Relaxed structures from a DFT study of Ti on Cu's site at the 1/2⟨110⟩ 60° dislocation in Cu (Fm-3m)

They can include metastable forms and reference structures, such as a clean host or a free molecule. Learned potentials proposed many of the starting structures, and made any amorphous part.

The defect in the dipole's cell (Cu629Ti), relaxed in PBEsol with the first 420 atoms held:
630
Lattice="38.3183 0 -0.6299 1.134 24.7042 0.6525 0 0 7.559" pbc="T T T"
Cu 37.302 9.267 -0.253
Cu 34.447 11.239 -0.177
Cu 31.819 0.883 -0.057
Cu 28.772 2.868 -0.083
Cu 25.798 4.902 -0.086
Cu 21.376 4.965 -0.121
Cu 16.905 5.121 -0.135
Cu 22.924 6.986 -0.073
Cu 27.272 6.958 -0.053
Cu 31.613 7.018 -0.056
Cu 18.603 7.118 -0.092
Cu 35.933 7.139 -0.117
Cu 33.022 9.123 -0.106
Cu 30.176 11.139 -0.064
Cu 31.607 13.244 -0.091
Cu 36.321 1.027 0.007
Cu 33.232 2.956 -0.027
Cu 37.722 3.107 0.033
Cu 30.205 4.933 -0.049
Cu 34.618 5.036 -0.019
Cu 24.434 9.028 -0.037
Cu 28.729 9.04 -0.048
Cu 20.152 9.137 -0.045
Cu 1.882 7.311 0.271
Cu 33.239 19.514 0.436
Cu 31.522 23.528 0.525
Cu 34.638 21.572 0.59
Cu 36.044 23.65 0.636
Cu 2.519 1.179 0.718
Cu 0.779 5.183 0.729
Cu 37.773 19.651 0.664
Cu 39.147 21.733 0.676
Cu 3.948 3.23 0.837
Cu 36.519 17.538 0.844
Cu 7.054 1.239 0.867
Cu 38.01 13.446 0.908
Cu 11.574 1.232 0.953
Cu 8.514 3.272 1.002
Cu 5.376 5.264 1.049
Cu 36.582 11.314 0.997
Cu 35.155 15.408 1.004
Cu 13.071 3.241 1.051
Cu 19.151 5.034 1.129
Cu 14.624 5.216 1.125
Cu 9.965 5.306 1.124
Cu 38.073 7.225 1.056
Cu 35.164 9.186 1.094
Cu 33.741 13.292 1.095
Cu 29.57 0.842 1.157
Cu 34.068 0.947 1.237
Cu 31.001 2.902 1.207
Cu 23.59 4.921 1.154
Cu 28.002 4.907 1.194
Cu 32.408 4.977 1.225
Cu 20.756 7.04 1.176
Cu 25.098 6.959 1.198
Cu 29.444 6.98 1.209
Cu 33.777 7.071 1.185
Cu 16.478 7.215 1.163
Cu 8.213 7.37 1.197
Cu 12.332 7.409 1.169
Cu 26.582 9.021 1.222
Cu 22.288 9.067 1.22
Cu 30.876 9.075 1.191
Cu 18.027 9.23 1.212
Cu 13.807 9.441 1.219
Cu 9.595 9.493 1.25
Cu 28.043 11.108 1.226
Cu 32.311 11.181 1.15
Cu 32.265 17.403 1.168
Cu 35.471 3.026 1.258
Cu 36.843 5.107 1.274
Cu 5.38 9.435 1.33
Cu 6.79 11.538 1.327
Cu 15.279 11.455 1.26
Cu 11.032 11.574 1.276
Cu 8.23 13.638 1.325
Cu 12.496 13.624 1.302
Cu 9.696 15.72 1.333
Cu 6.839 17.767 1.347
Cu 3.883 19.775 1.335
Cu 2.234 23.81 1.326
Cu 4.005 7.338 1.35
Cu 2.533 11.462 1.442
Cu 3.964 13.57 1.393
Cu 1.111 15.571 1.445
Cu 5.401 15.675 1.358
Cu 2.503 17.683 1.365
Cu 11.186 17.778 1.36
Cu 8.288 19.837 1.367
Cu 5.296 21.849 1.355
Cu 9.753 21.882 1.421
Cu 6.732 23.905 1.412
Cu 1.119 9.351 1.524
Cu 11.227 23.913 1.505
Cu 32.362 21.517 1.75
Cu 0.26 1.11 1.93
Cu 35.528 19.575 1.856
Cu 36.899 21.653 1.904
Cu 33.785 23.576 1.852
Cu 38.3 23.733 1.927
Cu 1.669 3.186 1.986
Cu 38.663 17.619 2.031
Cu 4.785 1.219 2.052
Cu 9.318 1.248 2.18
Cu 6.231 3.251 2.2
Cu 3.078 5.236 2.17
Cu 38.716 11.397 2.162
Cu 37.29 15.494 2.156
Cu 34.39 17.446 2.242
Cu 10.794 3.279 2.294
Cu 37.302 9.267 2.267
Cu 34.447 11.239 2.343
Cu 35.876 13.363 2.262
Cu 28.772 2.868 2.437
Cu 25.798 4.902 2.434
Cu 21.376 4.965 2.399
Cu 16.905 5.121 2.384
Cu 7.662 5.286 2.365
Cu 12.299 5.29 2.387
Cu 22.924 6.986 2.447
Cu 18.603 7.118 2.427
Cu 35.933 7.139 2.403
Cu 14.389 7.326 2.424
Cu 10.282 7.41 2.438
Cu 33.022 9.123 2.414
Cu 31.607 13.244 2.429
Cu 33.018 15.344 2.383
Cu 31.819 0.883 2.463
Cu 36.321 1.027 2.526
Cu 33.232 2.956 2.492
Cu 30.205 4.933 2.47
Cu 34.618 5.036 2.501
Cu 27.272 6.958 2.466
Cu 31.613 7.018 2.463
Cu 6.117 7.343 2.503
Cu 24.434 9.028 2.483
Cu 28.729 9.04 2.472
Cu 20.152 9.137 2.475
Cu 15.915 9.339 2.473
Cu 7.49 9.461 2.54
Cu 11.7 9.499 2.49
Cu 30.176 11.139 2.456
Cu 13.156 11.537 2.525
Cu 37.722 3.107 2.552
Cu 4.665 11.505 2.634
Cu 8.911 11.566 2.556
Cu 6.098 13.609 2.611
Cu 10.362 13.648 2.569
Cu 7.548 15.706 2.6
Cu 11.843 15.705 2.593
Cu 4.669 17.732 2.61
Cu 9.011 17.784 2.611
Cu 1.675 19.72 2.579
Cu 6.086 19.815 2.609
Cu 10.493 19.836 2.647
Cu 3.066 21.799 2.589
Cu 7.524 21.876 2.647
Cu 4.482 23.87 2.623
Cu 3.256 9.406 2.669
Cu 1.828 13.517 2.715
Cu 3.254 15.63 2.651
Cu 8.982 23.918 2.724
Cu 1.882 7.311 2.79
Cu 33.239 19.514 2.956
Cu 31.522 23.528 3.045
Cu 34.638 21.572 3.11
Cu 2.519 1.179 3.238
Cu 0.779 5.183 3.249
Cu 37.773 19.651 3.183
Cu 39.147 21.733 3.195
Cu 36.044 23.65 3.156
Cu 7.054 1.239 3.387
Cu 3.948 3.23 3.357
Cu 38.01 13.446 3.427
Cu 36.519 17.538 3.364
Cu 11.574 1.232 3.472
Cu 8.514 3.272 3.521
Cu 36.582 11.314 3.517
Cu 35.155 15.408 3.524
Cu 13.071 3.241 3.571
Cu 19.151 5.034 3.649
Cu 14.624 5.216 3.644
Cu 5.376 5.264 3.569
Cu 9.965 5.306 3.644
Cu 38.073 7.225 3.576
Cu 35.164 9.186 3.614
Cu 33.741 13.292 3.615
Cu 29.57 0.842 3.676
Cu 31.001 2.902 3.727
Cu 23.59 4.921 3.674
Cu 28.002 4.907 3.713
Cu 32.408 4.977 3.744
Cu 20.756 7.04 3.696
Cu 25.098 6.959 3.718
Cu 29.444 6.98 3.729
Cu 33.777 7.071 3.705
Cu 16.478 7.215 3.683
Cu 8.213 7.37 3.717
Cu 12.332 7.409 3.689
Cu 26.582 9.021 3.741
Cu 22.288 9.067 3.739
Cu 30.876 9.075 3.711
Cu 18.027 9.23 3.732
Cu 13.807 9.441 3.739
Cu 28.043 11.108 3.746
Cu 32.311 11.181 3.669
Cu 32.265 17.403 3.688
Cu 34.068 0.947 3.757
Cu 35.471 3.026 3.777
Cu 36.843 5.107 3.793
Cu 5.38 9.435 3.849
Cu 9.595 9.493 3.769
Cu 6.79 11.538 3.847
Cu 15.279 11.455 3.779
Cu 11.032 11.574 3.796
Cu 8.23 13.638 3.844
Cu 12.496 13.624 3.822
Cu 2.234 23.81 3.846
Cu 4.005 7.338 3.87
Cu 3.964 13.57 3.913
Cu 5.401 15.675 3.878
Cu 9.696 15.72 3.853
Cu 2.503 17.683 3.885
Cu 6.839 17.767 3.866
Cu 11.186 17.778 3.88
Cu 3.883 19.775 3.854
Cu 8.288 19.837 3.887
Cu 5.296 21.849 3.875
Cu 9.753 21.882 3.941
Cu 6.732 23.905 3.932
Cu 1.119 9.351 4.043
Cu 2.533 11.462 3.961
Cu 1.111 15.571 3.965
Cu 11.227 23.913 4.024
Cu 32.362 21.517 4.27
Cu 0.26 1.11 4.449
Cu 35.528 19.575 4.376
Cu 36.899 21.653 4.424
Cu 33.785 23.576 4.372
Cu 38.3 23.733 4.447
Cu 1.669 3.186 4.505
Cu 38.663 17.619 4.55
Cu 4.785 1.219 4.571
Cu 9.318 1.248 4.7
Cu 6.231 3.251 4.719
Cu 3.078 5.236 4.69
Cu 38.716 11.397 4.681
Cu 37.29 15.494 4.676
Cu 10.794 3.279 4.814
Cu 37.302 9.267 4.786
Cu 35.876 13.363 4.781
Cu 34.39 17.446 4.762
Cu 21.376 4.965 4.919
Cu 16.905 5.121 4.904
Cu 7.662 5.286 4.885
Cu 12.299 5.29 4.907
Cu 18.603 7.118 4.947
Cu 35.933 7.139 4.922
Cu 14.389 7.326 4.943
Cu 33.022 9.123 4.934
Cu 34.447 11.239 4.862
Cu 31.607 13.244 4.948
Cu 33.018 15.344 4.902
Cu 31.819 0.883 4.982
Cu 36.321 1.027 5.046
Cu 28.772 2.868 4.956
Cu 33.232 2.956 5.012
Cu 25.798 4.902 4.953
Cu 30.205 4.933 4.99
Cu 34.618 5.036 5.02
Cu 22.924 6.986 4.966
Cu 27.272 6.958 4.986
Cu 31.613 7.018 4.983
Cu 6.117 7.343 5.022
Cu 10.282 7.41 4.958
Cu 24.434 9.028 5.003
Cu 28.729 9.04 4.992
Cu 20.152 9.137 4.994
Cu 15.915 9.339 4.992
Cu 11.7 9.499 5.01
Cu 30.176 11.139 4.975
Cu 13.156 11.537 5.045
Cu 37.722 3.107 5.072
Cu 7.49 9.461 5.06
Cu 8.911 11.566 5.076
Cu 6.098 13.609 5.131
Cu 10.362 13.648 5.089
Cu 7.548 15.706 5.12
Cu 11.843 15.705 5.113
Cu 4.669 17.732 5.129
Cu 9.011 17.784 5.13
Cu 1.675 19.72 5.099
Cu 6.086 19.815 5.129
Cu 3.066 21.799 5.109
Cu 4.482 23.87 5.142
Cu 3.256 9.406 5.188
Cu 4.665 11.505 5.153
Cu 1.828 13.517 5.234
Cu 3.254 15.63 5.17
Cu 10.493 19.836 5.167
Cu 7.524 21.876 5.167
Cu 8.982 23.918 5.244
Cu 1.882 7.311 5.31
Cu 33.239 19.514 5.476
Cu 34.638 21.571 5.63
Cu 31.522 23.528 5.564
Cu 37.773 19.651 5.703
Cu 39.147 21.733 5.715
Cu 36.044 23.65 5.675
Cu 2.519 1.179 5.758
Cu 0.779 5.183 5.768
Cu 7.054 1.239 5.907
Cu 3.948 3.23 5.877
Cu 38.01 13.446 5.947
Cu 36.519 17.538 5.883
Cu 11.574 1.232 5.992
Cu 8.514 3.272 6.041
Cu 36.582 11.314 6.036
Cu 35.155 15.408 6.043
Cu 13.071 3.241 6.09
Cu 5.376 5.264 6.088
Cu 38.073 7.225 6.096
Cu 35.164 9.186 6.133
Cu 33.741 13.292 6.134
Cu 29.57 0.842 6.196
Cu 31.001 2.902 6.247
Cu 23.59 4.921 6.194
Cu 28.002 4.907 6.233
Cu 19.151 5.034 6.168
Cu 14.624 5.216 6.164
Cu 9.965 5.306 6.164
Cu 20.756 7.04 6.215
Cu 25.098 6.959 6.237
Cu 29.444 6.98 6.249
Cu 33.777 7.071 6.224
Cu 16.478 7.215 6.202
Cu 8.213 7.37 6.236
Cu 12.332 7.409 6.209
Cu 30.876 9.075 6.231
Cu 32.311 11.181 6.189
Cu 32.265 17.403 6.207
Cu 34.068 0.947 6.277
Cu 35.471 3.026 6.297
Cu 32.408 4.977 6.264
Cu 36.843 5.107 6.313
Cu 26.582 9.021 6.261
Cu 22.288 9.067 6.259
Cu 18.027 9.23 6.251
Cu 13.807 9.441 6.258
Cu 9.595 9.493 6.289
Cu 28.043 11.108 6.265
Cu 15.279 11.455 6.299
Cu 11.032 11.574 6.316
Cu 12.496 13.624 6.342
Cu 4.005 7.338 6.389
Cu 5.38 9.435 6.369
Cu 6.79 11.538 6.367
Cu 3.964 13.57 6.433
Cu 8.23 13.638 6.364
Cu 5.401 15.675 6.397
Cu 9.696 15.72 6.373
Cu 2.503 17.683 6.404
Cu 6.839 17.767 6.386
Cu 11.186 17.778 6.4
Cu 3.883 19.775 6.374
Cu 8.288 19.837 6.406
Cu 5.296 21.849 6.395
Cu 2.234 23.81 6.365
Cu 2.533 11.462 6.481
Cu 1.111 15.571 6.484
Cu 9.753 21.882 6.461
Cu 6.732 23.905 6.452
Cu 11.227 23.913 6.544
Cu 1.119 9.351 6.563
Cu 32.362 21.517 6.789
Cu 35.528 19.575 6.895
Cu 36.899 21.653 6.944
Cu 33.785 23.576 6.892
Cu 0.26 1.11 6.969
Cu 1.669 3.186 7.025
Cu 38.3 23.733 6.966
Cu 4.785 1.219 7.091
Cu 38.663 17.619 7.07
Cu 9.318 1.248 7.22
Cu 6.231 3.251 7.239
Cu 3.078 5.236 7.209
Cu 38.716 11.397 7.201
Cu 37.29 15.494 7.196
Cu 10.794 3.279 7.334
Cu 35.876 13.363 7.301
Cu 34.39 17.446 7.281
Cu 7.662 5.286 7.405
Cu 12.299 5.29 7.426
Cu 33.018 15.344 7.422
Cu 6.117 7.343 7.542
Cu 14.389 7.326 7.463
Cu 10.282 7.41 7.478
Cu 15.915 9.339 7.512
Cu 11.7 9.499 7.53
Cu 7.49 9.461 7.58
Cu 13.156 11.537 7.565
Cu 8.911 11.566 7.595
Cu 10.362 13.648 7.61
Cu 7.548 15.706 7.64
Cu 11.843 15.705 7.633
Cu 4.669 17.732 7.649
Cu 1.675 19.72 7.619
Cu 6.086 19.815 7.648
Cu 3.066 21.799 7.628
Cu 3.256 9.406 7.708
Cu 4.665 11.505 7.673
Cu 6.098 13.609 7.651
Cu 3.254 15.63 7.69
Cu 9.011 17.784 7.651
Cu 10.493 19.836 7.686
Cu 7.524 21.876 7.688
Cu 4.482 23.87 7.662
Cu 1.828 13.517 7.754
Cu 8.982 23.918 7.763
Cu 18.339 0.993 -0.26
Cu 27.323 0.828 -0.153
Cu 22.835 0.851 -0.225
Cu 19.851 2.973 -0.181
Cu 24.317 2.87 -0.145
Cu 25.913 11.094 -0.016
Cu 21.646 11.153 -0.004
Cu 23.118 13.179 0.029
Cu 27.36 13.184 -0.006
Cu 28.776 15.287 0.006
Cu 30.15 17.397 0.035
Cu 24.564 15.244 0.059
Cu 25.962 17.349 0.112
Cu 21.851 17.308 0.157
Cu 24.101 19.454 0.184
Cu 28.665 19.46 0.205
Cu 25.546 21.478 0.279
Cu 20.963 21.574 0.255
Cu 22.482 23.551 0.335
Cu 30.087 21.495 0.384
Cu 26.997 23.503 0.395
Cu 20.589 0.907 1.014
Cu 16.083 1.091 0.986
Cu 25.073 0.825 1.065
Cu 22.088 2.905 1.093
Cu 26.544 2.858 1.145
Cu 17.602 3.063 1.065
Cu 29.481 13.209 1.22
Cu 30.89 15.31 1.211
Cu 23.781 11.1 1.251
Cu 19.517 11.241 1.256
Cu 20.989 13.246 1.295
Cu 25.241 13.168 1.276
Cu 16.75 13.47 1.299
Cu 22.464 15.233 1.345
Cu 26.668 15.262 1.299
Cu 18.237 15.486 1.343
Cu 13.985 15.659 1.337
Cu 23.906 17.325 1.384
Cu 28.045 17.38 1.352
Cu 19.778 17.496 1.392
Cu 15.518 17.684 1.382
Cu 26.394 19.444 1.444
Cu 21.701 19.479 1.447
Cu 17.129 19.689 1.434
Cu 12.699 19.812 1.404
Cu 30.945 19.48 1.535
Cu 23.238 21.472 1.511
Cu 18.691 21.665 1.493
Cu 14.21 21.823 1.469
Cu 15.711 23.818 1.549
Cu 27.811 21.479 1.576
Cu 24.727 23.497 1.619
Cu 20.214 23.639 1.584
Cu 29.257 23.509 1.711
Cu 13.826 1.178 2.232
Cu 22.831 0.847 2.294
Cu 18.332 1.008 2.257
Cu 19.852 2.97 2.338
Cu 15.342 3.157 2.32
Cu 27.32 0.825 2.367
Cu 24.316 2.869 2.375
Cu 25.913 11.092 2.503
Cu 21.646 11.154 2.515
Cu 17.396 11.349 2.516
Cu 27.359 13.184 2.513
Cu 28.774 15.288 2.525
Cu 23.123 13.163 2.55
Cu 18.868 13.359 2.557
Cu 14.625 13.561 2.56
Cu 24.567 15.243 2.581
Cu 20.348 15.361 2.599
Cu 16.116 15.583 2.601
Cu 21.856 17.352 2.648
Cu 25.961 17.351 2.635
Cu 30.151 17.397 2.553
Cu 17.664 17.603 2.648
Cu 13.356 17.744 2.632
Cu 24.059 19.438 2.691
Cu 28.677 19.46 2.724
Cu 19.386 19.598 2.69
Cu 14.903 19.762 2.68
Cu 16.444 21.754 2.743
Cu 11.98 21.866 2.71
Cu 25.522 21.46 2.797
Cu 20.957 21.556 2.761
Cu 17.961 23.731 2.822
Cu 13.467 23.882 2.791
Cu 30.086 21.496 2.903
Cu 22.474 23.54 2.855
Cu 26.988 23.495 2.914
Cu 20.589 0.907 3.535
Cu 16.082 1.091 3.507
Cu 25.073 0.825 3.583
Cu 22.087 2.906 3.612
Cu 17.603 3.061 3.59
Cu 26.544 2.858 3.663
Cu 29.48 13.21 3.739
Cu 30.889 15.311 3.73
Cu 23.782 11.098 3.775
Cu 19.517 11.242 3.776
Cu 20.989 13.247 3.814
Cu 25.241 13.167 3.795
Cu 16.75 13.47 3.819
Cu 22.464 15.241 3.843
Cu 26.669 15.262 3.82
Cu 18.238 15.486 3.862
Cu 13.985 15.659 3.857
Cu 23.907 17.325 3.905
Cu 28.047 17.38 3.87
Cu 19.776 17.495 3.91
Cu 15.518 17.684 3.901
Cu 26.398 19.442 3.949
Cu 21.697 19.474 3.93
Cu 17.13 19.689 3.943
Cu 12.698 19.812 3.928
Cu 23.232 21.468 4.04
Cu 18.692 21.667 4.008
Cu 14.209 21.823 3.99
Cu 30.944 19.481 4.057
Cu 27.812 21.479 4.093
Cu 24.726 23.497 4.136
Cu 20.211 23.649 4.086
Cu 15.711 23.817 4.069
Cu 29.258 23.509 4.23
Cu 22.832 0.852 4.813
Cu 18.338 0.994 4.779
Cu 13.827 1.177 4.751
Cu 15.342 3.157 4.84
Cu 27.323 0.827 4.885
Cu 24.316 2.87 4.894
Cu 19.851 2.972 4.858
Cu 25.913 11.094 5.023
Cu 21.647 11.153 5.034
Cu 17.397 11.349 5.036
Cu 27.36 13.184 5.033
Cu 28.776 15.287 5.045
Cu 23.118 13.18 5.068
Cu 18.867 13.356 5.077
Cu 14.626 13.562 5.08
Cu 24.565 15.241 5.102
Cu 20.342 15.349 5.118
Cu 16.117 15.584 5.121
Cu 21.851 17.315 5.141
Cu 30.15 17.398 5.073
Cu 25.962 17.349 5.157
Cu 17.663 17.601 5.17
Cu 13.355 17.744 5.151
Cu 24.108 19.451 5.197
Cu 28.666 19.46 5.243
Cu 19.383 19.602 5.198
Cu 14.916 19.762 5.2
Cu 11.979 21.867 5.229
Cu 25.547 21.476 5.314
Cu 20.96 21.586 5.263
Cu 16.447 21.752 5.263
Cu 17.963 23.727 5.343
Cu 13.468 23.881 5.311
Cu 30.087 21.495 5.423
Cu 26.998 23.501 5.432
Cu 22.479 23.553 5.375
Cu 16.082 1.091 6.026
Cu 25.087 0.839 6.104
Cu 20.59 0.911 6.055
Cu 22.088 2.906 6.133
Cu 17.604 3.057 6.108
Cu 26.549 2.864 6.184
Cu 23.78 11.104 6.292
Cu 19.517 11.242 6.295
Cu 20.99 13.245 6.334
Cu 25.241 13.167 6.315
Cu 29.481 13.21 6.259
Cu 16.746 13.465 6.339
Cu 26.668 15.262 6.34
Cu 30.891 15.31 6.25
Cu 22.459 15.252 6.374
Cu 18.232 15.476 6.382
Cu 13.985 15.659 6.377
Cu 23.89 17.343 6.424
Cu 28.047 17.379 6.391
Cu 19.782 17.488 6.429
Cu 15.517 17.684 6.421
Cu 12.702 19.812 6.445
Cu 26.392 19.445 6.476
Ti 21.737 19.474 6.468
Cu 17.142 19.688 6.468
Cu 18.704 21.66 6.53
Cu 14.207 21.824 6.509
Cu 30.941 19.48 6.576
Cu 23.288 21.519 6.556
Cu 27.816 21.481 6.614
Cu 20.221 23.634 6.616
Cu 15.713 23.817 6.588
Cu 24.757 23.53 6.658
Cu 29.259 23.51 6.75
Cu 13.827 1.177 7.271
Cu 15.342 3.157 7.36
Cu 17.397 11.349 7.556
Cu 18.867 13.356 7.597
Cu 14.626 13.562 7.6
Cu 20.342 15.348 7.64
Cu 16.118 15.585 7.641
Cu 17.663 17.601 7.687
Cu 13.355 17.745 7.671
Cu 19.382 19.6 7.742
Cu 14.916 19.762 7.718
Cu 11.979 21.867 7.749
Cu 16.448 21.753 7.78
Cu 13.468 23.881 7.831
Cu 17.964 23.728 7.86
